Relaxed crystal structures

Li5Tl2Sb (I4/mmm), relaxed in r2SCAN:
{"group": "I4/mmm", "cell": {"a": 4.609, "c": 14.518}, "sites": [["Sb", "2a", 0, 0, 0], ["Li", "2b", 0, 0, 0.5], ["Tl", "4e", 0, 0, 0.2624], ["Li", "8g", 0, 0.5, 0.1206]]}

Li6TlSb (R-3m), relaxed in r2SCAN:
{"group": "R-3m", "cell": {"a": 4.614, "c": 23.223}, "sites": [["Tl", "3a", 0, 0, 0], ["Sb", "3b", 0, 0, 0.5], ["Li", "6c", 0, 0, 0.1256], ["Li", "6c", 0, 0, 0.2473], ["Li", "6c", 0, 0, 0.3774]]}

Li6TlTe (R-3m), relaxed in r2SCAN:
{"group": "R-3m", "cell": {"a": 4.649, "c": 24.942}, "sites": [["Tl", "3a", 0, 0, 0], ["Te", "3b", 0, 0, 0.5], ["Li", "6c", 0, 0, 0.1229], ["Li", "6c", 0, 0, 0.2876], ["Li", "6c", 0, 0, 0.3911]]}

Li6TlPo (R-3m), relaxed in r2SCAN:
{"group": "R-3m", "cell": {"a": 4.702, "c": 24.361}, "sites": [["Tl", "3a", 0, 0, 0], ["Po", "3b", 0, 0, 0.5], ["Li", "6c", 0, 0, 0.1191], ["Li", "6c", 0, 0, 0.2701], ["Li", "6c", 0, 0, 0.3782]]}

Li3Tl2 (I4/mmm), relaxed in r2SCAN:
{"group": "I4/mmm", "cell": {"a": 3.565, "c": 15.426}, "sites": [["Li", "2a", 0, 0, 0], ["Li", "4e", 0, 0, 0.1984], ["Tl", "4e", 0, 0, 0.3955]]}

Li3Au2Tl (P4/mmm), relaxed in r2SCAN:
{"group": "P4/mmm", "cell": {"a": 3.266, "c": 9.322}, "sites": [["Tl", "1a", 0, 0, 0], ["Au", "2g", 0, 0, 0.3433], ["Li", "2h", 0.5, 0.5, 0.1961], ["Li", "1d", 0.5, 0.5, 0.5]]}

Li3Pd2Tl (P4/mmm), relaxed in PBE:
{"group": "P4/mmm", "cell": {"a": 3.251, "c": 8.826}, "sites": [["Tl", "1a", 0, 0, 0], ["Pd", "2g", 0, 0, 0.342], ["Li", "2h", 0.5, 0.5, 0.2017], ["Li", "1d", 0.5, 0.5, 0.5]]}

Li3PdTl2 (P4/mmm), relaxed in r2SCAN:
{"group": "P4/mmm", "cell": {"a": 3.307, "c": 9.734}, "sites": [["Pd", "1a", 0, 0, 0], ["Tl", "2g", 0, 0, 0.3012], ["Li", "2h", 0.5, 0.5, 0.1294], ["Li", "1d", 0.5, 0.5, 0.5]]}
